Relaxed structures from a DFT study of these cases:
- an O vacancy with added F near the interface of amorphous HfO2 on amorphous InGaZnO4
- an O vacancy near the interface of amorphous HfO2 on amorphous InGaZnO4

They can include metastable forms and reference structures, such as a clean host or a free molecule. Learned potentials proposed many of the starting structures, and made any amorphous part.

A periodic cell (Ga20Hf40In20O160Zn20), relaxed in r2SCAN:
260
Lattice="11 0 0 0 11 0 0 0 26.3517" pbc="T T T"
O 7.925 1.069 0.039
O 6.075 8.401 0.099
In 1.738 9.311 0.279
O 5.21 0.093 0.47
O 4.382 5.728 0.467
Ga 0.835 4.338 0.736
O 3.457 8.276 0.702
In 9.591 2.117 0.937
O 10.35 5.586 0.889
Zn 5.236 2.03 1.024
O 0.214 7.958 1.139
O 7.619 9.799 1.528
Zn 6.968 7.465 1.582
O 7.178 5.405 1.665
In 4.867 9.577 1.831
In 1.881 1.047 1.92
In 9.69 9.572 1.872
O 0.744 10.298 1.864
O 0.72 2.832 1.989
O 1.823 5.367 2.001
Zn 7.275 0.616 2.05
O 3.651 2.161 2.207
In 3.628 6.608 2.246
O 6.642 2.427 2.348
Ga 8.977 5.507 2.251
O 8.783 7.461 2.267
Ga 0.648 6.779 2.498
O 9.275 0.824 2.646
O 9.223 3.658 2.657
O 5.366 7.753 2.781
O 3.205 10.446 2.822
Zn 2.959 3.782 2.915
Zn 6.192 4.211 2.919
O 1.981 7.838 3.151
O 5.838 10.874 3.385
O 4.503 4.896 3.471
O 10.442 5.938 3.646
Ga 1.621 9.632 3.59
Zn 4.215 0.93 3.721
In 0.101 3.857 3.81
Zn 8.149 2.446 3.86
O 10.325 9.297 3.929
O 1.226 0.627 4.096
O 7.638 6.013 4.45
In 9.112 7.618 4.509
In 10.193 0.381 4.61
O 1.996 4.013 4.589
In 5.773 7.216 4.758
Ga 6.832 10.393 4.824
O 3.66 6.833 4.948
O 6.737 3.306 4.968
O 7.287 8.668 4.975
O 8.153 0.702 5.191
O 10.196 2.622 5.183
O 3.715 1.753 5.378
O 2.095 9.471 5.439
In 3.634 4.826 5.58
Ga 7.256 4.843 5.818
Zn 5.413 2.181 6.018
In 2.011 0.642 6.101
Ga 2.992 8.028 6.129
O 5.958 0.102 6.299
O 5.638 5.627 6.304
O 9.919 7.533 6.444
O 10.97 10.746 6.502
O 4.75 8.486 6.71
Zn 0.377 8.813 6.781
Ga 10.606 3.068 6.94
Ga 7.721 0.973 7.062
O 0.118 4.791 7.282
O 8.36 4.905 7.267
O 1.81 7.463 7.395
Ga 9.792 6.086 7.534
Ga 4.883 10.158 7.468
O 0.979 1.935 7.612
O 6.439 2.268 7.635
O 3.273 4.527 7.61
O 9.173 2.135 7.703
Zn 5.568 6.983 7.722
O 3.165 10.803 7.731
O 8.468 10.562 7.979
Zn 1.713 5.644 8.105
In 10.365 0.402 8.449
O 7.209 7.304 8.659
In 7.739 3.491 8.812
O 0.638 9.589 8.852
O 5.768 10.427 9.025
Zn 2.053 2.307 9.122
O 10.391 6.698 9.235
Ga 4.187 4.555 9.305
O 4.532 6.459 9.269
In 7.602 9.226 9.258
Ga 2.401 10.072 9.269
Zn 5.507 1.406 9.432
O 3.929 2.681 9.549
O 9.373 4.088 9.887
O 6.124 4.494 10.026
Ga 10.979 8.312 10.039
O 3.655 8.937 9.972
O 2.397 5.483 10.103
O 7.202 1.94 10.176
O 2.112 0.504 10.362
O 10.07 0.931 10.437
In 6.33 6.643 10.524
O 9.335 8.956 10.518
Ga 9.62 5.721 10.636
Ga 3.18 7.192 10.568
O 1.3 2.923 10.828
O 1.428 7.929 11.142
O 6.498 8.802 11.071
Ga 4.934 9.865 11.083
O 5.074 0.684 11.288
In 10.251 2.916 11.475
O 8.165 6.363 11.52
Zn 0.6 0.243 11.59
In 8.165 0.778 11.571
In 3.407 1.845 11.598
Ga 1.761 4.523 11.64
Zn 6.905 3.497 11.654
O 10.923 5.123 11.8
O 4.558 6.729 11.909
O 3.549 3.948 12.006
O 8.42 2.658 12.418
In 8.638 8.437 12.48
O 4.169 9.431 12.735
O 0.188 9.867 12.79
Ga 4.505 5.176 12.91
O 10.844 1.495 13.001
O 8.35 10.421 13.011
Ga 1.027 8.271 13.064
O 6.173 4.399 13.257
O 10.343 7.396 13.279
O 2.635 1.1 13.354
Zn 5.473 8.285 13.435
O 1.273 3.975 13.526
O 1.918 6.576 13.548
Zn 7.53 5.848 13.713
O 7.186 7.675 13.74
Hf 0.004 5.607 13.934
O 9.119 4.86 14.014
Zn 3.194 10.354 14.092
Zn 9.993 10.937 14.061
Hf 1.219 2.147 14.298
O 4.3 5.417 14.705
O 1.895 8.749 14.756
O 4.747 2.199 15.197
Hf 3.057 7.003 15.274
O 4.751 8.111 15.29
O 0.765 0.229 15.486
O 10.441 2.807 15.492
Hf 5.649 3.961 15.454
O 9.173 0.346 15.76
O 7.421 2.84 15.868
Hf 9.013 4.191 15.928
O 10.551 5.764 15.911
O 7.061 5.416 15.982
O 3.394 10.486 16.026
O 6.13 10.897 16.12
O 1.971 2.311 16.227
O 2.147 5.416 16.198
Hf 4.4 1.036 16.695
Hf 1.384 9.636 16.663
Hf 7.71 1.029 16.779
Hf 5.791 8.972 16.775
O 7.602 8.219 16.881
Hf 0.009 1.485 16.955
O 10.848 8.155 17.101
O 4.628 4.022 17.211
O 2.455 7.794 17.165
Hf 2.508 3.833 17.443
Hf 0.719 6.32 17.476
O 0.451 4.056 17.749
O 8.729 4.759 17.837
O 10.642 10.569 17.825
Hf 7.048 6.18 17.931
O 5.213 7.421 17.986
Hf 9.187 8.864 18.044
O 5.988 1.528 18.065
O 9.275 1.994 18.064
O 2.326 10.257 18.334
O 3.438 2.121 18.385
O 8.026 10.619 18.424
O 5.11 9.96 18.574
O 2.393 5.381 18.829
O 0.789 1.675 18.86
O 8.33 7.265 19.106
Hf 3.572 8.459 19.055
Hf 5.279 3.193 19.176
Hf 10.041 3.778 19.186
O 6.195 4.965 19.18
O 10.694 6.035 19.28
Hf 9.842 0.418 19.612
Hf 2.523 0.767 19.761
O 1.659 7.834 19.762
Hf 6.329 0.238 19.893
O 10.005 9.129 19.931
O 6.898 2.425 20.234
O 8.739 4.733 20.447
O 4.62 1.275 20.454
Hf 1.406 5.813 20.482
O 9.758 2.21 20.642
O 4.256 7.531 20.718
O 3.053 9.908 20.651
O 0.569 0.143 20.808
O 4.319 3.914 20.821
O 0.492 4.044 20.777
O 8.197 0.096 20.889
Hf 9.268 6.621 20.86
Hf 0.775 9.113 21.112
O 2.313 2.05 21.415
O 6.021 9.908 21.492
Hf 7.599 3.591 21.694
Hf 4.568 5.75 21.805
O 0.106 7.054 21.768
O 7.959 7.786 21.835
Hf 0.395 2.245 21.867
O 6.501 5.277 22.14
O 2.492 5.934 22.146
Hf 4.16 2.346 22.348
Hf 4.181 9.245 22.31
Hf 7.993 9.735 22.38
O 10.108 9.499 22.622
O 2.094 8.698 22.655
O 8.902 5.541 22.829
O 4.057 0.24 22.866
O 6.2 2.497 22.904
O 8.809 2.825 23.155
O 5.072 7.4 23.158
O 4.128 4.299 23.283
O 0.62 0.814 23.484
O 0.446 3.39 23.54
Hf 7.251 6.716 23.556
Hf 1.492 7.011 23.562
O 8.55 0.11 23.997
O 7.287 8.756 24.095
O 3.277 2.12 24.327
Hf 9.711 4.38 24.303
Hf 10.428 10.416 24.41
Hf 7.397 1.953 24.505
O 3.975 9.284 24.544
O 6.144 0.318 24.567
O 0.045 6.019 24.614
O 2.916 6.383 24.778
Hf 4.145 0.258 24.908
O 5.881 5.825 24.875
O 0.614 8.619 24.93
Hf 1.214 2.057 25.017
O 8.461 6.387 25.238
Hf 3.989 4.346 25.26
Hf 4.587 7.421 25.357
O 8.192 3.627 25.463
O 5.532 3.096 25.794
Hf 7.281 10.025 25.785
O 10.711 3.323 25.93
Hf 10.116 7.261 25.907
O 9.304 9.261 25.924
O 10.826 0.784 25.953
O 2.237 3.691 26.046
O 2.398 0.379 26.138
Zn 6.83 4.779 26.232
